Relaxed structures from a DFT study of an N vacancy near the interface of SiO2 on GaN(1-100)

They can include metastable forms and reference structures, such as a clean host or a free molecule. Learned potentials proposed many of the starting structures, and made any amorphous part.

A periodic cell (Ga80H4N79O70Si35, charge -3), relaxed in r2SCAN:
268
Lattice="12.7344 0 0 0 10.3688 0 -0.7418 0.9081 25.2844" pbc="T T T"
N 10.891 4.687 0.38
Ga 10.909 2.713 0.594
N 1.399 4.717 0.646
N 4.585 4.826 0.607
Ga 10.926 7.917 0.64
Ga 1.393 8.011 0.596
N 10.838 9.872 0.618
N 1.474 10.005 0.555
Ga 1.407 2.766 0.679
N 7.715 4.596 0.683
Ga 7.741 8.006 0.701
Ga 4.597 2.866 0.809
Ga 4.557 8.047 0.793
N 4.64 10.001 0.792
N 7.702 9.978 0.9
Ga 7.739 2.684 0.964
Ga 12.526 0.209 1.481
N 12.516 2.157 1.548
Ga 12.485 5.384 1.471
N 12.54 7.338 1.537
Ga 2.968 5.441 1.595
Ga 9.344 5.35 1.555
N 9.342 7.3 1.617
N 2.932 7.383 1.623
Ga 9.359 0.193 1.746
Ga 2.991 0.257 1.674
N 9.415 2.14 1.725
N 2.985 2.205 1.665
Ga 6.171 5.415 1.665
N 6.162 7.36 1.677
N 6.114 2.191 1.833
Ga 6.143 0.248 1.856
N 12.492 4.716 3.322
N 12.507 9.923 3.301
Ga 12.535 2.746 3.427
N 2.987 4.742 3.411
N 9.347 4.758 3.411
Ga 12.53 7.968 3.388
N 3.008 9.93 3.433
Ga 2.949 2.78 3.519
Ga 9.385 2.805 3.534
N 6.156 4.787 3.489
Ga 2.945 7.981 3.467
Ga 6.153 7.991 3.535
Ga 9.357 7.96 3.477
N 9.363 9.917 3.544
Ga 6.145 2.837 3.619
N 6.144 9.941 3.629
Ga 1.351 5.356 4.304
Ga 10.957 5.399 4.342
N 1.356 7.261 4.288
Ga 11.011 0.195 4.405
N 1.359 2.082 4.404
N 7.779 2.181 4.446
N 10.967 2.154 4.411
Ga 4.538 5.427 4.399
Ga 7.77 5.414 4.395
N 4.537 7.372 4.416
N 7.763 7.359 4.417
N 10.963 7.351 4.378
Ga 4.503 0.228 4.487
Ga 7.774 0.222 4.472
N 4.54 2.184 4.463
Ga 1.368 10.365 4.463
Ga 1.33 8.169 6.063
Ga 1.365 2.822 6.219
Ga 10.953 2.822 6.241
N 1.359 4.779 6.166
N 4.549 4.816 6.237
N 7.76 4.79 6.236
N 10.939 4.787 6.192
Ga 10.994 8.038 6.233
Ga 7.77 2.83 6.277
Ga 4.547 2.854 6.279
Ga 7.756 8.024 6.261
Ga 4.498 8.052 6.266
N 4.422 10.002 6.318
N 7.763 9.975 6.298
N 11.08 9.989 6.266
Ga 9.367 5.437 7.141
Ga -0.201 5.451 7.125
Ga 2.918 5.474 7.112
Ga 6.153 5.45 7.141
N 9.376 7.394 7.147
Ga 2.688 0.301 7.25
N 6.161 2.204 7.165
N 9.361 2.196 7.186
N 12.514 2.232 7.174
N 2.967 2.264 7.166
N -0.165 7.409 7.176
N 2.886 7.439 7.16
N 6.13 7.404 7.158
Ga 6.096 10.615 7.162
Ga 9.426 10.609 7.157
Ga 0.081 10.625 7.257
Ga 9.346 2.848 9.016
Ga -0.222 2.858 8.986
Ga 2.96 2.878 8.972
Ga 6.162 2.859 8.987
N -0.22 4.816 8.991
N 2.947 4.839 8.968
N 6.165 4.813 8.991
N 9.352 4.8 8.995
Ga -0.174 8.035 9.038
Ga 6.133 8.037 8.998
Ga 9.374 8.032 8.98
Ga 2.937 8.05 9.035
N 6.143 9.986 8.996
N 9.355 9.985 9.002
N -0.222 9.966 9.103
N 2.975 9.98 9.086
N 1.374 2.195 9.877
N 4.568 2.209 9.878
Ga 7.766 5.425 9.921
Ga 10.931 5.431 9.94
Ga 1.364 5.484 9.907
Ga 4.551 5.468 9.867
N 7.761 7.378 9.864
Ga 4.558 10.615 9.929
Ga 7.739 10.642 9.868
Ga 10.935 10.627 9.935
N 7.74 2.229 9.958
N 10.928 2.22 9.958
N 4.543 7.412 9.981
N 10.951 7.38 9.955
Ga 1.382 10.588 9.984
N 1.397 7.417 10.093
Ga 1.375 2.891 11.636
Ga 7.77 8.056 11.643
Ga 4.551 2.871 11.66
N 4.56 4.828 11.685
N 1.353 4.852 11.73
N 7.72 10.002 11.688
Ga 7.711 2.855 11.805
Ga 10.936 2.869 11.778
N 7.784 4.799 11.802
N 10.903 4.816 11.813
Ga 4.565 8.047 11.84
Ga 10.953 8.028 11.765
N 1.389 9.956 11.826
N 4.541 9.984 11.768
N 10.934 9.975 11.771
Ga 1.41 8.029 12.007
N 2.951 2.256 12.54
N -0.165 2.166 12.631
Ga 2.978 5.447 12.646
Ga 6.145 5.402 12.645
N 6.249 7.359 12.633
Ga 9.315 10.607 12.615
N 6.087 2.164 12.739
N 9.33 2.174 12.663
N 9.317 7.443 12.669
Ga -0.211 10.558 12.721
Ga 2.969 10.637 12.749
Ga 6.138 10.565 12.684
Ga -0.219 5.39 12.75
Ga 9.34 5.461 12.8
N -0.252 7.342 12.93
N 3.119 7.389 13.155
H 9.352 2.466 13.641
Si 0.038 2.79 14.243
Si 2.894 2.901 14.166
O 6 4.445 14.201
O 2.882 4.488 14.164
O 6.112 9.562 14.228
O 9.158 9.797 14.225
H 2.924 10.359 14.24
Si 5.754 2.872 14.322
O -0.205 4.369 14.277
Si 6.382 7.987 14.272
Si 9.218 8.2 14.267
O -0.241 9.634 14.32
Si 12.142 8.088 14.519
O 9.454 5.03 14.596
O 1.508 2.345 14.809
O 4.272 2.408 14.852
Si 3.647 7.485 14.893
O 7.837 7.615 14.92
O 5.232 7.11 15.005
O 10.598 7.768 14.975
O 11.655 1.945 15.066
O 6.677 2.178 15.427
O 3.671 8.923 15.709
O 0.16 7.384 15.771
O 2.872 6.457 15.882
Si 9.363 4.724 16.161
Si 11.372 2.312 16.6
O 10.381 3.554 16.634
O 7.907 4.154 16.559
Si 7.27 2.713 16.815
O 8.247 1.486 17.137
O 9.63 5.898 17.244
O 0.038 2.732 17.278
Si 3.904 9.174 17.297
O 10.785 1.049 17.425
Si 0.103 7.604 17.378
Si 2.796 6.434 17.501
O 0.408 9.186 17.576
O 2.814 10.315 17.689
O 1.252 6.612 17.959
O 3.64 7.728 18.003
O 5.302 9.639 18.004
O 6.283 2.938 18.061
Si 9.36 1.087 18.192
O 3.422 5.112 18.19
O 11.493 7.315 18.214
Si 1.444 10.002 18.492
Si 10.129 6.55 18.624
Si 0.427 2.516 18.824
O 9.026 10.031 18.798
O 0.818 0.979 19.086
O 1.633 3.484 19.144
O 8.943 7.518 19.141
O 9.394 2.244 19.328
O 4.135 2.786 19.363
Si 3.105 4.021 19.354
Si 5.724 2.554 19.513
Si 5.632 9.845 19.604
O 1.824 9.007 19.68
O 11.937 2.947 19.762
Si 8.56 8.907 19.843
O 6.038 1.017 19.856
O 10.436 5.596 19.922
O 6.944 8.982 20.049
Si 10.583 2.39 20.425
O 4.312 9.539 20.515
O 6.366 3.43 20.716
O 3.16 4.641 20.832
Si 2.913 8.751 20.826
O 10.893 0.899 20.922
O 3.296 7.201 20.86
O 8.16 5.322 21.128
O 5.484 5.84 21.203
O 9.426 9.1 21.21
Si 9.762 5.081 21.318
O 10.077 3.494 21.479
Si 6.685 4.79 21.533
Si 3.887 5.884 21.528
O 12.064 8.982 21.749
Si 10.722 9.909 21.79
O 2.072 9.113 22.139
O 10.359 5.77 22.679
Si 0.587 9.275 22.78
O 6.686 4.647 23.142
O 3.474 5.807 23.092
O 0.342 10.867 23.072
O 10.54 10.444 23.287
O 2.652 0.896 23.803
O 8.209 11.04 23.797
O 8.264 6.555 23.886
O 5.447 11.089 23.855
Si 9.869 6.452 24.093
O 5.638 6.789 24.083
O 0.538 8.405 24.126
Si 1.113 1.274 24.243
Si 6.898 5.818 24.247
Si 9.737 1.03 24.285
O 10.082 2.596 24.342
O 0.796 2.837 24.337
O 10.392 7.933 24.322
Si 4.05 6.619 24.366
Si 6.87 1.169 24.55
Si 4.047 1.302 24.489
O 4.088 2.9 24.53
O 3.516 8.112 24.48
H 7.04 8.712 24.473
O 6.975 2.742 24.667
H 0.689 5.971 24.968

A periodic cell (Ga80H4N79O70Si35, charge -2, net moment 1 μB), relaxed in r2SCAN:
268
Lattice="12.7344 0 0 0 10.3688 0 -0.7418 0.9081 25.2844" pbc="T T T"
N 10.9 4.721 0.407
Ga 10.923 2.742 0.597
N 4.588 4.865 0.623
Ga 1.4 8.069 0.621
N 10.867 9.907 0.643
N 1.486 10.057 0.575
Ga 1.419 2.814 0.683
N 7.722 4.629 0.692
N 1.404 4.769 0.666
Ga 7.752 8.034 0.707
Ga 10.946 7.955 0.67
Ga 4.614 2.903 0.796
Ga 4.556 8.086 0.816
N 4.656 10.038 0.793
N 7.719 10.005 0.896
Ga 7.754 2.714 0.953
Ga 12.555 0.251 1.534
Ga 12.495 5.446 1.49
N 12.527 2.204 1.555
Ga 9.35 5.376 1.56
Ga 2.973 5.503 1.605
N 9.352 7.323 1.632
N 12.559 7.398 1.593
Ga 9.372 0.221 1.741
Ga 3.011 0.305 1.676
N 9.424 2.169 1.725
N 3.006 2.257 1.66
Ga 6.179 5.446 1.666
N 2.928 7.44 1.669
N 6.169 7.389 1.685
Ga 6.164 0.281 1.84
N 6.131 2.223 1.825
N 12.5 4.795 3.341
Ga 12.53 2.827 3.411
N 2.986 4.835 3.428
N 9.35 4.774 3.417
N 3.039 9.983 3.432
N 12.589 9.99 3.384
Ga 9.396 2.819 3.533
Ga 2.984 2.88 3.493
N 6.161 4.812 3.491
Ga 2.929 8.045 3.522
Ga 6.16 8.019 3.536
Ga 9.367 7.976 3.486
Ga 12.559 8.039 3.458
N 9.382 9.932 3.532
Ga 6.163 2.86 3.611
N 6.178 9.966 3.607
N 1.377 2.272 4.332
Ga 11.029 0.201 4.403
N 7.792 2.19 4.444
N 10.981 2.162 4.396
Ga 1.351 5.438 4.356
Ga 7.775 5.426 4.397
Ga 10.955 5.41 4.358
Ga 4.551 5.469 4.402
N 1.357 7.379 4.436
N 4.545 7.406 4.422
N 7.765 7.37 4.422
N 10.964 7.357 4.397
Ga 7.798 0.228 4.464
Ga 1.514 0.265 4.539
Ga 4.548 0.256 4.463
N 4.555 2.22 4.45
Ga 1.377 2.812 6.201
Ga 10.979 2.751 6.24
N 10.917 4.717 6.19
N 1.343 4.775 6.192
N 4.551 4.829 6.234
N 7.752 4.779 6.233
N 10.979 9.936 6.241
Ga 7.781 2.822 6.274
Ga 4.564 2.873 6.269
Ga 4.493 8.042 6.272
Ga 7.739 8.013 6.265
Ga 10.948 7.986 6.255
Ga 1.185 8.149 6.313
N 4.532 9.981 6.274
N 7.764 9.961 6.285
Ga 2.779 0.316 6.995
N -0.174 2.08 7.133
Ga 6.152 5.44 7.145
Ga 9.36 5.397 7.145
Ga 2.912 5.456 7.122
Ga 0.037 10.347 7.131
N 6.172 2.199 7.159
N 9.364 2.167 7.185
N 2.987 2.29 7.155
Ga 12.488 5.345 7.161
N 9.332 7.349 7.16
N 2.883 7.412 7.178
N 6.119 7.386 7.166
Ga 6.131 10.606 7.155
Ga 9.399 10.58 7.159
N 12.42 7.237 7.28
Ga -0.214 2.746 8.948
Ga 2.959 2.846 8.962
Ga 6.159 2.837 8.982
Ga 9.345 2.81 9.013
N -0.23 4.709 9.014
N 2.941 4.81 8.973
N 6.158 4.792 8.991
N 9.341 4.761 8.998
Ga 2.924 8.045 9.021
Ga 6.123 8.019 8.999
Ga 9.358 7.99 8.986
N 9.34 9.944 9.001
N 2.953 9.977 8.953
N 6.139 9.966 8.986
Ga -0.214 7.973 9.072
N -0.235 9.909 9.073
N 1.38 2.149 9.867
N 4.566 2.185 9.869
N 10.926 2.167 9.944
Ga 1.353 5.432 9.902
Ga 4.54 5.447 9.863
Ga 7.758 5.396 9.923
Ga 10.926 5.373 9.942
N 7.743 7.347 9.865
Ga 1.383 10.547 9.91
Ga 4.522 10.59 9.872
Ga 7.729 10.612 9.867
Ga 10.932 10.578 9.916
N 7.735 2.2 9.952
N 10.918 7.323 9.982
N 4.528 7.393 9.975
N 1.388 7.373 10.091
Ga 1.368 2.851 11.624
Ga 7.759 8.026 11.641
Ga 4.543 2.84 11.653
N 1.349 4.815 11.727
N 4.55 4.8 11.677
N 4.522 9.957 11.721
N 7.71 9.971 11.68
Ga 7.707 2.823 11.802
Ga 10.934 2.825 11.765
N 7.775 4.767 11.797
N 10.893 4.772 11.813
Ga 4.558 8.024 11.826
Ga 10.935 7.989 11.776
N 1.386 9.918 11.771
N 10.924 9.935 11.755
Ga 1.394 7.999 11.993
N 2.945 2.224 12.525
N -0.17 2.128 12.618
N 9.326 2.138 12.648
Ga 2.97 5.404 12.647
Ga 6.135 5.373 12.641
N 6.234 7.329 12.617
Ga 9.308 10.572 12.605
N 6.082 2.135 12.725
Ga -0.227 5.351 12.746
N 9.299 7.409 12.667
Ga -0.209 10.523 12.684
Ga 6.118 10.537 12.654
Ga 2.954 10.605 12.712
Ga 9.331 5.427 12.8
N -0.259 7.306 12.918
N 3.094 7.359 13.12
H 9.355 2.424 13.628
Si 0.032 2.748 14.237
Si 2.89 2.86 14.159
O 2.883 4.448 14.163
O 5.989 4.41 14.187
O 6.083 9.536 14.195
O 9.139 9.767 14.212
H 2.9 10.3 14.198
Si 5.75 2.837 14.318
O -0.203 4.329 14.264
Si 6.36 7.962 14.256
Si 9.201 8.171 14.265
O -0.236 9.606 14.283
Si 12.137 8.065 14.51
O 9.455 5.033 14.593
O 1.503 2.299 14.792
O 4.269 2.359 14.832
Si 3.622 7.472 14.879
O 7.813 7.594 14.91
O 5.203 7.081 14.969
O 10.592 7.75 14.958
O 11.648 1.919 15.067
O 6.672 2.159 15.431
O 3.666 8.909 15.69
O 0.154 7.373 15.763
O 2.847 6.446 15.862
Si 9.357 4.722 16.162
O 7.899 4.149 16.534
Si 11.369 2.308 16.6
O 10.382 3.554 16.616
Si 7.262 2.712 16.819
O 8.241 1.492 17.152
O 0.036 2.735 17.271
O 9.615 5.892 17.251
Si 3.897 9.167 17.284
O 10.778 1.055 17.433
Si 0.097 7.598 17.374
Si 2.784 6.425 17.489
O 0.407 9.178 17.566
O 2.806 10.308 17.668
O 1.243 6.602 17.951
O 3.631 7.719 17.981
O 5.294 9.634 17.996
O 6.279 2.96 18.062
Si 9.357 1.103 18.209
O 3.416 5.108 18.18
O 11.482 7.314 18.199
Si 1.44 9.998 18.483
Si 10.119 6.557 18.627
Si 0.428 2.515 18.819
O 9.03 10.05 18.824
O 0.81 0.975 19.072
O 1.641 3.474 19.14
O 8.94 7.533 19.141
O 9.397 2.27 19.334
O 4.146 2.81 19.393
Si 3.103 4.033 19.361
Si 5.734 2.571 19.521
Si 5.631 9.857 19.596
O 1.825 9.01 19.676
O 6.047 1.028 19.839
O 11.941 2.951 19.762
O 10.437 5.618 19.934
Si 8.558 8.918 19.856
O 6.94 8.993 20.051
Si 10.586 2.41 20.433
O 4.308 9.569 20.508
O 6.389 3.437 20.73
O 3.137 4.677 20.832
Si 2.913 8.778 20.83
O 10.88 0.918 20.941
O 3.308 7.233 20.88
O 8.166 5.344 21.149
O 5.48 5.84 21.209
O 9.428 9.104 21.226
Si 9.768 5.103 21.333
O 10.091 3.518 21.49
Si 6.691 4.805 21.543
Si 3.884 5.904 21.534
O 12.071 9.008 21.769
Si 10.721 9.925 21.803
O 2.072 9.15 22.143
O 10.362 5.794 22.702
Si 0.593 9.314 22.796
O 3.481 5.835 23.105
O 0.346 10.907 23.088
O 6.691 4.686 23.159
O 10.555 10.453 23.307
O 2.659 0.934 23.815
O 8.235 11.062 23.81
O 8.275 6.599 23.912
O 5.463 11.115 23.856
Si 9.88 6.485 24.111
O 5.64 6.832 24.102
O 0.551 8.457 24.155
Si 9.764 1.054 24.298
Si 1.121 1.318 24.253
O 0.809 2.882 24.347
Si 6.904 5.862 24.253
O 10.103 2.621 24.352
Si 4.051 6.655 24.375
O 10.422 7.956 24.363
Si 6.89 1.194 24.545
Si 4.062 1.334 24.485
O 4.113 2.932 24.525
O 3.502 8.14 24.511
H 7.058 8.735 24.482
O 6.997 2.768 24.662
H 0.691 6.024 24.988

A periodic cell (Ga80H4N79O70Si35, charge -1), relaxed in r2SCAN:
268
Lattice="12.7344 0 0 0 10.3688 0 -0.7418 0.9081 25.2844" pbc="T T T"
N 10.915 4.723 0.42
Ga 10.939 2.746 0.604
N 4.592 4.868 0.629
Ga 1.412 8.078 0.626
N 1.496 10.066 0.597
Ga 1.43 2.824 0.692
N 7.731 4.633 0.696
N 1.41 4.778 0.676
Ga 7.764 8.036 0.699
Ga 10.962 7.96 0.679
N 10.902 9.914 0.674
Ga 4.625 2.908 0.794
Ga 4.566 8.089 0.817
N 4.664 10.04 0.803
Ga 7.765 2.719 0.946
N 7.736 10.006 0.897
Ga 12.503 5.458 1.495
Ga 12.584 0.261 1.57
N 12.542 2.211 1.577
Ga 9.358 5.378 1.556
Ga 2.982 5.512 1.604
N 9.363 7.326 1.632
N 12.575 7.413 1.617
Ga 9.383 0.228 1.736
Ga 3.026 0.313 1.679
N 9.434 2.173 1.727
N 3.017 2.267 1.671
Ga 6.188 5.449 1.659
N 2.935 7.449 1.684
N 6.18 7.391 1.682
Ga 6.183 0.286 1.828
N 6.143 2.227 1.824
Ga 12.537 2.846 3.419
N 9.359 4.777 3.42
N 12.517 4.814 3.356
N 2.981 4.858 3.439
N 3.05 9.993 3.446
Ga 9.401 2.824 3.531
Ga 2.999 2.904 3.493
N 6.166 4.815 3.491
Ga 6.174 8.018 3.526
Ga 9.373 7.977 3.479
Ga 12.569 8.049 3.476
Ga 2.942 8.053 3.529
N 9.399 9.933 3.527
N -0.087 10.011 3.469
Ga 6.176 2.865 3.605
N 6.202 9.964 3.591
N 1.388 2.296 4.344
Ga 11.025 0.211 4.402
Ga 4.591 0.26 4.437
N 4.565 2.224 4.447
N 7.8 2.189 4.444
N 10.989 2.168 4.401
Ga 7.781 5.427 4.394
Ga 10.958 5.41 4.361
Ga 1.356 5.468 4.375
Ga 4.561 5.471 4.401
N 4.557 7.407 4.419
N 7.775 7.37 4.42
N 10.97 7.359 4.399
Ga 7.813 0.228 4.456
Ga 1.584 0.341 4.545
N 1.365 7.432 4.487
Ga 10.977 2.745 6.244
Ga 1.373 2.829 6.209
N 10.918 4.71 6.197
N 1.338 4.784 6.203
N 4.548 4.825 6.235
N 7.75 4.775 6.23
N 10.918 9.917 6.227
N 4.595 9.966 6.242
Ga 7.781 2.823 6.27
Ga 4.566 2.872 6.264
Ga 4.512 8.03 6.264
Ga 7.737 8.005 6.262
Ga 10.919 7.965 6.253
N 7.766 9.954 6.275
Ga 1.188 8.129 6.371
Ga 2.882 0.309 6.889
N -0.166 2.039 7.13
N 2.977 2.264 7.144
Ga 6.154 5.431 7.149
Ga 2.916 5.455 7.126
Ga -0.108 10.317 7.116
N 6.171 2.199 7.157
N 9.364 2.165 7.187
Ga 12.48 5.346 7.169
Ga 9.352 5.385 7.152
N 9.322 7.335 7.165
N 2.89 7.413 7.173
N 6.121 7.376 7.165
Ga 6.156 10.607 7.152
Ga 9.368 10.58 7.167
N 12.41 7.242 7.281
N 2.907 9.991 8.849
Ga -0.224 2.738 8.95
Ga 2.95 2.837 8.957
Ga 6.153 2.834 8.984
Ga 9.335 2.806 9.019
N -0.239 4.702 9.01
N 2.934 4.801 8.965
N 6.15 4.787 8.991
N 9.332 4.754 9.001
Ga 2.916 8.046 9.013
Ga 6.116 8.012 8.997
Ga 9.346 7.982 8.99
N -0.249 9.909 9.039
N 9.326 9.938 8.999
N 6.126 9.96 8.974
Ga -0.228 7.965 9.085
Ga 4.494 10.588 9.828
N 1.371 2.146 9.859
N 4.553 2.179 9.856
N 10.918 2.162 9.941
Ga 1.347 5.426 9.899
Ga 4.531 5.444 9.862
Ga 7.749 5.39 9.93
Ga 10.916 5.365 9.949
N 7.733 7.341 9.863
Ga 1.368 10.55 9.89
Ga 7.713 10.606 9.869
Ga 10.917 10.575 9.915
N 7.725 2.194 9.95
N 10.908 7.318 9.982
N 4.512 7.395 9.961
N 1.382 7.373 10.078
Ga 1.358 2.848 11.623
Ga 4.532 2.834 11.648
Ga 7.748 8.018 11.641
N 1.34 4.813 11.72
N 4.539 4.795 11.67
N 1.374 9.913 11.738
N 10.916 9.928 11.743
N 4.495 9.953 11.674
N 7.697 9.963 11.672
Ga 7.696 2.818 11.806
Ga 10.926 2.821 11.77
N 7.766 4.761 11.799
N 10.884 4.767 11.813
Ga 4.543 8.019 11.82
Ga 10.925 7.981 11.782
Ga 1.387 7.993 11.996
N 2.934 2.216 12.515
N -0.179 2.123 12.613
N 9.317 2.131 12.643
Ga 2.961 5.399 12.648
Ga 6.122 5.365 12.643
N 6.219 7.322 12.604
Ga 6.094 10.533 12.628
Ga 9.296 10.567 12.598
N 6.069 2.127 12.716
Ga -0.235 5.347 12.748
N 9.288 7.405 12.663
Ga -0.216 10.521 12.673
Ga 2.941 10.601 12.691
Ga 9.322 5.423 12.807
N -0.267 7.302 12.912
N 3.079 7.357 13.109
H 9.346 2.41 13.626
Si 0.023 2.74 14.239
Si 2.88 2.849 14.155
O 2.874 4.437 14.157
O 5.975 4.396 14.18
Si 6.341 7.961 14.244
O 6.048 9.531 14.164
O 9.127 9.768 14.202
H 2.894 10.266 14.169
Si 5.74 2.822 14.319
O -0.203 4.322 14.258
Si 9.189 8.171 14.262
O -0.233 9.603 14.265
Si 12.131 8.065 14.509
O 9.462 5.044 14.596
O 1.496 2.284 14.782
O 4.258 2.34 14.821
Si 3.608 7.474 14.88
O 7.794 7.6 14.898
O 10.583 7.757 14.949
O 5.187 7.074 14.952
O 11.638 1.916 15.066
O 6.66 2.147 15.432
O 3.66 8.911 15.688
O 0.146 7.375 15.759
O 2.833 6.444 15.854
Si 9.355 4.722 16.165
O 7.895 4.14 16.508
Si 11.365 2.307 16.605
O 10.384 3.558 16.615
Si 7.258 2.709 16.817
O 8.237 1.491 17.156
O 0.037 2.728 17.27
O 9.595 5.889 17.26
Si 3.891 9.165 17.288
O 10.772 1.055 17.434
Si 0.09 7.595 17.373
Si 2.775 6.419 17.484
O 0.405 9.172 17.567
O 2.8 10.305 17.67
O 1.233 6.595 17.945
O 3.622 7.713 17.974
O 5.29 9.629 17.997
O 6.282 2.972 18.062
Si 9.353 1.101 18.214
O 3.408 5.101 18.17
O 11.471 7.313 18.191
Si 1.435 9.994 18.487
Si 10.112 6.557 18.632
Si 0.426 2.51 18.82
O 9.031 10.048 18.83
O 0.8 0.967 19.076
O 1.643 3.461 19.143
O 8.938 7.533 19.156
O 9.396 2.265 19.342
O 4.153 2.821 19.404
Si 3.101 4.034 19.36
Si 5.742 2.577 19.523
Si 5.631 9.862 19.595
O 1.823 9.006 19.682
O 6.054 1.033 19.829
O 11.938 2.949 19.761
O 10.441 5.62 19.938
Si 8.556 8.92 19.865
O 6.938 8.998 20.059
Si 10.585 2.412 20.439
O 4.305 9.586 20.508
O 6.403 3.437 20.735
O 3.127 4.692 20.826
Si 2.916 8.789 20.833
O 3.323 7.248 20.897
O 10.879 0.927 20.968
O 8.172 5.354 21.159
O 5.483 5.837 21.213
O 9.428 9.11 21.237
Si 9.774 5.106 21.335
O 10.092 3.522 21.497
Si 6.698 4.807 21.543
Si 3.887 5.907 21.532
O 12.076 9.012 21.779
Si 10.723 9.926 21.813
O 2.076 9.163 22.15
O 10.368 5.795 22.709
Si 0.598 9.32 22.802
O 3.492 5.832 23.109
O 0.349 10.913 23.106
O 6.7 4.697 23.164
O 10.572 10.437 23.331
O 2.664 0.934 23.832
O 8.264 11.064 23.833
O 8.288 6.613 23.932
O 5.476 11.113 23.868
Si 9.895 6.487 24.115
O 5.647 6.843 24.118
O 0.56 8.466 24.166
Si 9.796 1.054 24.314
Si 1.127 1.324 24.262
Si 6.913 5.872 24.253
O 10.137 2.62 24.368
O 0.819 2.889 24.363
Si 4.056 6.657 24.374
O 10.45 7.951 24.384
Si 6.907 1.197 24.544
Si 4.073 1.334 24.487
O 4.123 2.932 24.53
O 3.498 8.139 24.522
H 7.072 8.743 24.475
O 7.01 2.77 24.659
H 0.696 6.029 24.996
